Relaxed surfaces of NMn4Rh2Cu2 (I4/mmm)

Miller indices refer to the conventional cell with roughly a = 3.9 Å, c = 14.4 Å. A slab's termination, or an adsorbate's site, needn't be the most stable one. Unless it was free, the lattice is the bulk crystal's, which may come from another functional.

A (001) slab (4 Cu, 8 Mn, 2 N and 4 Rh atoms, net moment 1.7 μB), relaxed in r2SCAN with the first 9 atoms held:
18
Lattice="3.91 0 0 0 3.91 0 0 0 27.098" pbc="T T F"
Mn 0 0 10.581
Rh 1.955 1.955 10.713
N 0 0 12.604
Mn 1.955 0 12.604
Mn 0 1.955 12.604
Rh 1.955 1.955 14.494
Mn 0 0 14.626
Cu 1.955 0 16.266
Cu 0 1.955 16.266
Mn 1.955 1.955 7.158
Rh 0 0 7.314
Cu 1.955 0 8.938
Cu 0 1.955 8.938
Mn 1.955 1.955 17.908
Rh 0 0 18.08
Mn 1.955 0 19.821
Mn 0 1.955 19.821
N 1.955 1.955 20.075

A (100) slab (12 Cu, 24 Mn, 6 N and 12 Rh atoms, net moment 4.7 μB), relaxed in r2SCAN:
54
Lattice="3.91 0 0 0 14.6489 0 0 0 24.1151" pbc="T T F"
N 1.955 7.324 7.016
Mn 0 0 7.061
Mn 0 7.324 7.078
Mn 1.955 5.276 7.221
Mn 1.955 9.373 7.221
Rh 1.955 1.878 7.31
Cu 0 3.552 7.296
Cu 0 11.097 7.296
Rh 1.955 12.771 7.31
Rh 0 5.419 9.049
Mn 1.955 7.324 9.018
Rh 0 9.229 9.049
Mn 1.955 0 9.122
N 0 0 9.216
Mn 0 1.97 9.192
Cu 1.955 3.635 9.181
Cu 1.955 11.014 9.181
Mn 0 12.678 9.192
Mn 0 7.324 10.998
N 1.955 7.324 10.99
Mn 0 0 11.146
Rh 1.955 1.863 11.13
Cu 0 3.662 11.085
Mn 1.955 5.312 11.066
Mn 1.955 9.337 11.066
Cu 0 10.987 11.085
Rh 1.955 12.786 11.13
Mn 0 2.012 13.049
Cu 1.955 3.662 13.03
Rh 0 5.461 12.985
Mn 1.955 7.324 12.969
Rh 0 9.188 12.985
Cu 1.955 10.987 13.03
Mn 0 12.637 13.049
N 0 0 13.125
Mn 1.955 0 13.117
Cu 0 3.689 14.934
Mn 1.955 5.354 14.923
N 1.955 7.324 14.899
Mn 1.955 9.295 14.923
Cu 0 10.96 14.934
Mn 0 7.324 14.993
Mn 0 0 15.097
Rh 1.955 1.905 15.067
Rh 1.955 12.744 15.067
Cu 1.955 3.773 16.819
Rh 0 5.446 16.805
Rh 0 9.203 16.805
Cu 1.955 10.876 16.819
Mn 0 2.049 16.894
Mn 0 12.6 16.894
Mn 1.955 0 17.038
N 0 0 17.099
Mn 1.955 7.324 17.054

A (114) slab (20 Cu, 40 Mn, 10 N and 20 Rh atoms, net moment 8.7 μB), relaxed in r2SCAN:
90
Lattice="9.5848 0 0 -3.1901 10.5891 0 0 0 25.3729" pbc="T T F"
N 0.017 0.006 7.34
Mn 8.401 1.073 8.183
Mn 5.489 1.646 8.178
Mn 7.568 3.777 8.24
Mn 6.81 6.33 8.248
Mn 3.916 6.963 8.19
Mn 6.011 9.043 8.19
Rh 4.894 4.371 8.298
Rh 3.268 9.638 8.314
Mn 1.522 0.465 8.383
Cu 3.062 2.507 8.355
Cu 2.33 4.958 8.351
Cu 1.483 7.736 8.355
Cu 0.735 10.193 8.359
Rh 0.544 3.112 8.474
Mn -0.123 5.733 8.481
Rh -1.018 8.297 8.477
N 7.094 2.129 9.267
N 5.511 7.444 9.281
Mn 6.749 0.579 10.418
Rh 4.065 1.228 10.408
Mn 5.949 3.243 10.421
Mn 3.216 3.865 10.432
Mn 5.164 5.879 10.429
Rh 2.479 6.519 10.439
Mn 4.359 8.544 10.427
Mn 1.626 9.144 10.428
Rh 7.8 5.233 10.469
Rh 6.208 10.536 10.498
Cu 1.533 1.922 10.558
Mn 8.633 2.585 10.56
Cu 0.747 4.527 10.597
Cu -0.063 7.221 10.593
Mn 7.039 7.91 10.57
Cu -0.852 9.842 10.555
N 4.809 4.334 11.577
N 3.194 9.628 11.589
Mn 2.444 0.74 12.613
Rh 7.008 2.117 12.641
Mn 0.851 6.028 12.635
Mn 5.19 0.129 12.681
Cu 0.002 1.47 12.688
Mn 4.401 2.77 12.686
Rh 1.794 3.422 12.732
Cu -0.786 4.07 12.685
Mn 3.612 5.41 12.692
Cu -1.594 6.754 12.685
Rh 5.421 7.402 12.65
Mn 2.806 8.064 12.686
Rh 0.191 8.726 12.723
Cu -2.379 9.374 12.688
Mn 4.76 10.101 12.738
Mn 6.358 4.799 12.76
N 3.993 1.205 13.796
N 2.418 6.5 13.784
Cu 8.054 1.012 14.776
Mn 0.169 2.954 14.813
Cu 7.269 3.617 14.815
Cu 6.464 6.287 14.818
Mn -1.427 8.218 14.803
Cu 5.674 8.908 14.78
Rh 1.002 0.306 14.904
Mn 5.586 1.674 14.941
Rh -0.597 5.592 14.875
Mn 3.985 6.984 14.945
Mn 1.252 7.584 14.946
Rh 3.132 9.61 14.934
Mn 0.448 10.249 14.944
Mn 2.852 2.297 14.952
Rh 4.737 4.311 14.965
Mn 2.053 4.96 14.955
N 1.708 3.41 16.106
N 0.1 8.684 16.092
Rh 8.258 2.428 16.899
Rh 6.63 7.831 16.896
Mn 5.735 10.396 16.892
Cu 6.472 0.581 17.022
Cu 5.74 3.032 17.018
Mn 7.279 5.074 16.99
Cu 4.877 5.935 17.014
Cu 4.129 8.392 17.017
Rh 3.908 1.168 17.075
Mn 1.234 1.762 17.133
Rh 2.344 6.49 17.059
Mn -1.199 9.798 17.125
Mn 3.313 3.893 17.195
Mn 0.401 4.466 17.19
Mn -0.4 7.086 17.182
Mn 1.696 9.165 17.183
N -0.8 5.534 18.033

A (101) slab (6 Cu, 12 Mn, 3 N and 6 Rh atoms, net moment 2.5 μB), relaxed in r2SCAN with the first 11 atoms held:
27
Lattice="3.91 0 0 -1.955 7.5809 0 0 0 25.2504" pbc="T T F"
Mn 0 0.945 10.525
Cu 1.955 2.53 10.948
Rh 0 4.241 11.405
Mn 1.955 6.068 11.892
Rh 1.955 0.314 12.38
Cu 0 2.026 12.837
Mn 1.955 3.61 13.26
Mn 0 5.564 13.781
N 1.955 5.564 13.781
Mn 1.955 7.518 14.303
Cu 1.955 1.522 14.726
Cu 1.955 3.547 7.397
Rh 0 5.246 7.786
Mn 1.955 7.155 7.972
Rh 1.955 1.323 8.671
Cu 0 2.98 8.942
Mn 1.955 4.676 9.536
Mn 0 6.613 9.963
N 1.955 6.592 10.045
Rh 0 3.266 15.198
Mn 1.955 5.04 15.698
Rh 0 6.942 16.219
Cu 0 1.086 16.5
Mn 1.955 2.608 17.005
N 1.955 4.53 17.647
Mn 0 4.555 17.584
Mn 1.955 6.561 17.889
